Relaxed surfaces of Ti2N (I41/amd)

Miller indices refer to the conventional cell with roughly a = 4.1 Å, c = 8.8 Å. A slab's termination, or an adsorbate's site, needn't be the most stable one. Unless it was free, the lattice is the bulk crystal's, which may come from another functional.

A (001) slab (8 N and 16 Ti atoms), relaxed in PBEsol:
24
Lattice="4.1047 0 0 0 4.1047 0 0 0 30.3982" pbc="T T F"
N 2.052 3.079 7.401
Ti 0 3.079 7.611
Ti 2.052 1.026 7.749
Ti 2.052 3.079 9.596
Ti 0 1.026 9.84
N 2.052 1.026 9.752
Ti 2.052 1.026 11.751
N 0 1.026 11.91
Ti 0 3.079 12.071
Ti 0 1.026 13.947
N 0 3.079 14.102
Ti 2.052 3.079 14.265
Ti 0 3.079 16.133
N 2.052 3.079 16.296
Ti 2.052 1.026 16.451
Ti 2.052 3.079 18.327
N 2.052 1.026 18.488
Ti 0 1.026 18.648
N 0 1.026 20.646
Ti 2.052 1.026 20.558
Ti 0 3.079 20.802
Ti 0 1.026 22.649
Ti 2.052 3.079 22.787
N 0 3.079 22.997

A (100) slab (10 N and 20 Ti atoms), relaxed in PBEsol:
30
Lattice="4.1047 0 0 0 8.7815 0 0 0 22.9095" pbc="T T F"
N 3.079 3.284 7.244
N 1.026 5.498 7.244
Ti 3.079 1.26 7.43
Ti 1.026 7.521 7.43
Ti 1.026 3.489 7.469
Ti 3.079 5.293 7.469
Ti 1.026 0.941 9.383
N 3.079 1.111 9.417
Ti 3.079 3.156 9.408
Ti 1.026 5.625 9.408
N 1.026 7.671 9.417
Ti 3.079 7.841 9.383
Ti 3.079 1.269 11.455
N 3.079 3.294 11.455
Ti 1.026 3.454 11.455
Ti 3.079 5.328 11.455
N 1.026 5.487 11.455
Ti 1.026 7.512 11.455
Ti 1.026 0.941 13.526
N 3.079 1.111 13.492
Ti 3.079 3.156 13.502
Ti 1.026 5.625 13.502
N 1.026 7.671 13.492
Ti 3.079 7.841 13.526
Ti 1.026 3.489 15.441
Ti 3.079 5.293 15.441
Ti 3.079 1.26 15.48
Ti 1.026 7.521 15.48
N 3.079 3.284 15.665
N 1.026 5.498 15.665

A (101) slab (8 N and 16 Ti atoms), relaxed in PBEsol:
24
Lattice="4.1047 0 0 -2.0524 4.8467 0 0 0 28.5046" pbc="T T F"
Ti 1.026 2.102 7.466
N 1.026 3.886 8.136
Ti -1.026 3.912 8.423
Ti 3.079 0.833 9.058
N 1.026 0.989 9.124
Ti 1.026 2.831 10.03
Ti 1.026 0.281 11.059
N 1.026 2.115 11.941
Ti 3.079 2.273 11.988
Ti 1.026 3.962 12.79
N -1.026 4.111 12.857
Ti 1.026 1.102 13.721
Ti -1.026 3.377 14.783
N 1.026 0.368 15.647
Ti 3.079 0.517 15.714
Ti 1.026 2.206 16.516
N 3.079 2.364 16.564
Ti -1.026 4.198 17.446
Ti 3.079 1.648 18.475
N -1.026 3.49 19.38
Ti 1.026 3.646 19.446
Ti 1.026 0.567 20.081
N 3.079 0.593 20.369
Ti 3.079 2.377 21.038
